Relaxed surfaces of NiGeSb (Pbca)

Miller indices refer to the conventional cell with roughly a = 6.2 Å, b = 6.3 Å, c = 10.8 Å. A slab's termination, or an adsorbate's site, needn't be the most stable one. Unless it was free, the lattice is the bulk crystal's, which may come from another functional.

A (010) slab (16 Ge, 16 Ni and 16 Sb atoms), relaxed in r2SCAN+rVV10:
48
Lattice="6.1882 0 0 0 10.8867 0 0 0 26.6323" pbc="T T F"
Ge 4.36 0.502 7.651
Ge 1.266 4.942 7.651
Sb 0.623 1.901 8.265
Sb 3.717 3.542 8.265
Sb 2.916 7.561 8.605
Sb 6.01 8.769 8.605
Ni 2.912 1.317 9.343
Ni 6.006 4.127 9.343
Ni 0.782 6.515 9.474
Ni 3.876 9.815 9.474
Ge 4.773 5.994 9.839
Ge 1.679 10.336 9.839
Ge 5.087 0.91 10.262
Ge 1.993 4.533 10.262
Ni 2.902 6.59 11.104
Ni 5.996 9.74 11.104
Sb 2.197 1.938 11.704
Sb 5.291 3.506 11.704
Sb 0.552 7.415 11.828
Sb 3.647 8.915 11.828
Ni 6.039 1.179 12.45
Ni 2.944 4.265 12.45
Ge 3.95 6.237 13.186
Ge 0.856 10.093 13.186
Ge 3.95 0.793 13.447
Ge 0.856 4.65 13.447
Ni 6.039 6.622 14.182
Ni 2.944 9.708 14.182
Sb 0.552 1.972 14.804
Sb 3.647 3.471 14.804
Sb 2.197 7.381 14.928
Sb 5.291 8.949 14.928
Ni 2.902 1.146 15.528
Ni 5.996 4.297 15.528
Ge 5.087 6.354 16.37
Ge 1.993 9.976 16.37
Ge 4.773 0.55 16.793
Ge 1.679 4.893 16.793
Ni 0.782 1.071 17.158
Ni 3.876 4.372 17.158
Ni 2.912 6.76 17.289
Ni 6.006 9.57 17.289
Sb 2.916 2.117 18.028
Sb 6.01 3.326 18.028
Sb 0.623 7.345 18.368
Sb 3.717 8.985 18.368
Ge 4.36 5.945 18.981
Ge 1.266 10.385 18.981

A (001) slab (8 Ge, 8 Ni and 8 Sb atoms), relaxed in r2SCAN+rVV10:
24
Lattice="6.1882 0 0 0 6.2859 0 0 0 23.5393" pbc="T T F"
Sb 0.832 2.869 7.124
Sb 2.262 6.012 7.124
Ni 6.187 0.639 7.949
Ni 3.095 3.782 7.949
Ge 4.011 1.615 8.12
Ge 5.272 4.758 8.12
Ge 1 1.582 9.795
Ge 2.094 4.725 9.795
Ni 3.127 2.534 10.218
Ni 6.155 5.677 10.218
Sb 3.818 0.189 10.958
Sb 5.464 3.332 10.958
Sb 0.724 0.189 12.581
Sb 2.37 3.332 12.581
Ni 0.033 2.534 13.321
Ni 3.061 5.677 13.321
Ge 4.094 1.582 13.744
Ge 5.188 4.725 13.744
Ge 0.917 1.615 15.419
Ge 2.177 4.758 15.419
Ni 3.093 0.639 15.59
Ni 0.001 3.782 15.59
Sb 3.926 2.869 16.415
Sb 5.356 6.012 16.415

A (011) slab (16 Ge, 16 Ni and 16 Sb atoms), relaxed in r2SCAN+rVV10:
48
Lattice="6.1882 0 0 0 12.5711 0 0 0 25.1543" pbc="T T F"
Sb 3.766 7.701 7.767
Sb 3.31 1.527 7.989
Ge 4.636 10.7 8.296
Ge 4.566 4.831 8.442
Ge 1.361 3.424 8.526
Ni 5.966 8.767 8.473
Sb 0.797 6.435 8.585
Ni 5.442 2.628 8.7
Ge 1.975 9.595 8.815
Sb 0.321 0.283 8.914
Ni 2.715 11.836 8.921
Ni 3.085 6.091 9.803
Ni 3.209 3.426 9.929
Ge 4.026 12.485 10.732
Ge 5.275 6.268 10.779
Sb 5.446 9.318 10.804
Ni 3.112 10.302 10.964
Sb 5.479 3.115 11.092
Ni 6.146 0.713 11.444
Ge 2.124 4.809 11.51
Sb 2.361 7.889 11.46
Ge 1.045 11.232 11.56
Sb 2.327 1.765 11.748
Ni 0.012 4.984 12.594
Ni 6.176 7.589 12.56
Sb 3.861 10.807 13.406
Ge 5.143 1.34 13.594
Ge 4.064 7.763 13.645
Sb 3.827 4.684 13.694
Ni 0.043 11.859 13.71
Sb 0.709 9.458 14.063
Ni 3.076 2.27 14.19
Ge 2.163 0.088 14.423
Sb 0.742 3.255 14.35
Ge 0.914 6.305 14.375
Ni 2.979 9.147 15.225
Ni 3.103 6.481 15.351
Ni 3.474 0.737 16.233
Sb 5.867 12.29 16.24
Ge 4.213 2.977 16.339
Ni 0.746 9.945 16.454
Sb 5.391 6.138 16.57
Ge 4.827 9.148 16.629
Ni 0.222 3.805 16.681
Ge 1.623 7.741 16.712
Ge 1.552 1.873 16.858
Sb 2.878 11.045 17.166
Sb 2.422 4.872 17.387

A (100) slab (16 Ge, 16 Ni and 16 Sb atoms), relaxed in r2SCAN+rVV10:
48
Lattice="6.2859 0 0 0 10.8867 0 0 0 25.5427" pbc="T T F"
Ge 4.633 4.847 7.318
Ge 4.796 10.291 7.318
Sb 3.429 2.106 7.479
Sb 6 7.549 7.479
Ni 5.674 1.23 8.338
Ni 3.755 6.673 8.338
Ni 2.625 4.34 8.384
Ni 0.518 9.784 8.384
Sb 0.23 3.589 8.786
Sb 2.913 9.032 8.786
Ge 1.592 0.846 9.061
Ge 1.551 6.289 9.061
Ge 4.588 0.664 10.263
Ge 4.84 6.108 10.263
Sb 3.333 3.41 10.576
Sb 6.096 8.853 10.576
Ni 5.685 4.163 11.225
Ni 3.744 9.606 11.225
Ni 2.497 1.094 11.27
Ni 0.646 6.537 11.27
Sb 0.146 1.807 11.916
Sb 2.997 7.25 11.916
Ge 1.513 4.564 12.207
Ge 1.63 10.008 12.207
Ge 4.656 4.564 13.335
Ge 4.773 10.008 13.335
Sb 3.289 1.807 13.627
Sb 6.14 7.25 13.627
Ni 5.64 1.094 14.273
Ni 2.542 4.163 14.318
Ni 3.789 6.537 14.273
Ni 0.601 9.606 14.318
Sb 0.19 3.41 14.967
Sb 2.953 8.853 14.967
Ge 1.446 0.664 15.28
Ge 1.697 6.108 15.28
Ge 4.735 0.846 16.482
Ge 4.694 6.289 16.482
Sb 3.373 3.589 16.757
Sb 6.055 9.032 16.757
Ni 2.531 1.23 17.204
Ni 5.768 4.34 17.159
Ni 0.612 6.673 17.204
Ni 3.661 9.784 17.159
Sb 0.286 2.106 18.064
Sb 2.857 7.549 18.064
Ge 1.49 4.847 18.225
Ge 1.653 10.291 18.225
